Relaxed surfaces of MoGeO5 (P4/n)

Miller indices refer to the conventional cell with roughly a = 6.2 Å, c = 4.3 Å. A slab's termination, or an adsorbate's site, needn't be the most stable one. Unless it was free, the lattice is the bulk crystal's, which may come from another functional.

A (001) slab (6 Ge, 6 Mo and 30 O atoms), relaxed in r2SCAN+rVV10:
42
Lattice="6.3338 0 0 0 6.3338 0 0 0 29.0573" pbc="T T F"
O 1.583 1.583 7.218
Mo 1.583 1.583 8.877
O 3.402 1.144 9.248
O 6.098 2.023 9.248
O 2.023 3.402 9.248
O 1.144 6.098 9.248
Ge 4.75 1.583 10.239
Ge 1.583 4.75 10.239
O 5.16 0.199 11.234
O 4.341 2.968 11.234
O 0.199 4.341 11.234
O 2.968 5.16 11.234
O 1.583 1.583 11.47
Mo 4.75 4.75 11.684
Mo 1.583 1.583 13.165
O 4.75 4.75 13.385
O 3.395 1.168 13.519
O 6.106 1.999 13.519
O 1.999 3.395 13.519
O 1.168 6.106 13.519
Ge 4.75 1.583 14.529
Ge 1.583 4.75 14.529
O 5.166 0.228 15.538
O 4.335 2.939 15.538
O 0.228 4.335 15.538
O 2.939 5.166 15.538
O 1.583 1.583 15.672
Mo 4.75 4.75 15.892
Mo 1.583 1.583 17.373
O 4.75 4.75 17.587
O 3.366 1.174 17.823
O 6.135 1.993 17.823
O 1.993 3.366 17.823
O 1.174 6.135 17.823
Ge 4.75 1.583 18.818
Ge 1.583 4.75 18.818
O 5.19 0.236 19.809
O 4.31 2.931 19.809
O 0.236 4.31 19.809
O 2.931 5.19 19.809
Mo 4.75 4.75 20.181
O 4.75 4.75 21.839

A (001) slab (10 Ge, 10 Mo and 50 O atoms), relaxed in r2SCAN+rVV10 with the first 26 atoms held:
70
Lattice="6.3338 0 0 0 6.3338 0 0 0 37.4348" pbc="T T F"
O 5.182 0.222 15.523
O 4.319 2.944 15.523
O 0.222 4.319 15.523
O 2.944 5.182 15.523
O 1.583 1.583 15.668
Mo 4.75 4.75 15.874
Mo 1.583 1.583 17.372
O 4.75 4.75 17.578
O 3.389 1.152 17.723
O 6.111 2.015 17.723
O 2.015 3.389 17.723
O 1.152 6.111 17.723
Ge 4.75 1.583 18.717
Ge 1.583 4.75 18.717
O 5.182 0.222 19.712
O 4.319 2.944 19.712
O 0.222 4.319 19.712
O 2.944 5.182 19.712
O 1.583 1.583 19.856
Mo 4.75 4.75 20.063
Mo 1.583 1.583 21.561
O 4.75 4.75 21.767
O 3.389 1.152 21.912
O 6.111 2.015 21.912
O 2.015 3.389 21.912
O 1.152 6.111 21.912
O 1.583 1.583 7.219
Mo 1.583 1.583 8.877
O 3.403 1.143 9.249
O 6.098 2.024 9.249
O 2.024 3.403 9.249
O 1.143 6.098 9.249
Ge 4.75 1.583 10.239
Ge 1.583 4.75 10.239
O 5.16 0.199 11.234
O 4.34 2.968 11.234
O 0.199 4.34 11.234
O 2.968 5.16 11.234
O 1.583 1.583 11.476
Mo 4.75 4.75 11.685
Mo 1.583 1.583 13.171
O 4.75 4.75 13.386
O 3.396 1.161 13.519
O 6.105 2.006 13.519
O 2.006 3.396 13.519
O 1.161 6.105 13.519
Ge 4.75 1.583 14.526
Ge 1.583 4.75 14.526
Ge 4.75 1.583 22.909
Ge 1.583 4.75 22.909
O 5.173 0.229 23.916
O 4.328 2.938 23.916
O 0.229 4.328 23.916
O 2.938 5.173 23.916
O 1.583 1.583 24.049
Mo 4.75 4.75 24.263
Mo 1.583 1.583 25.75
O 4.75 4.75 25.959
O 3.366 1.173 26.201
O 6.135 1.993 26.201
O 1.993 3.366 26.201
O 1.173 6.135 26.201
Ge 4.75 1.583 27.195
Ge 1.583 4.75 27.195
O 5.191 0.236 28.186
O 4.31 2.931 28.186
O 0.236 4.31 28.186
O 2.931 5.191 28.186
Mo 4.75 4.75 28.558
O 4.75 4.75 30.216
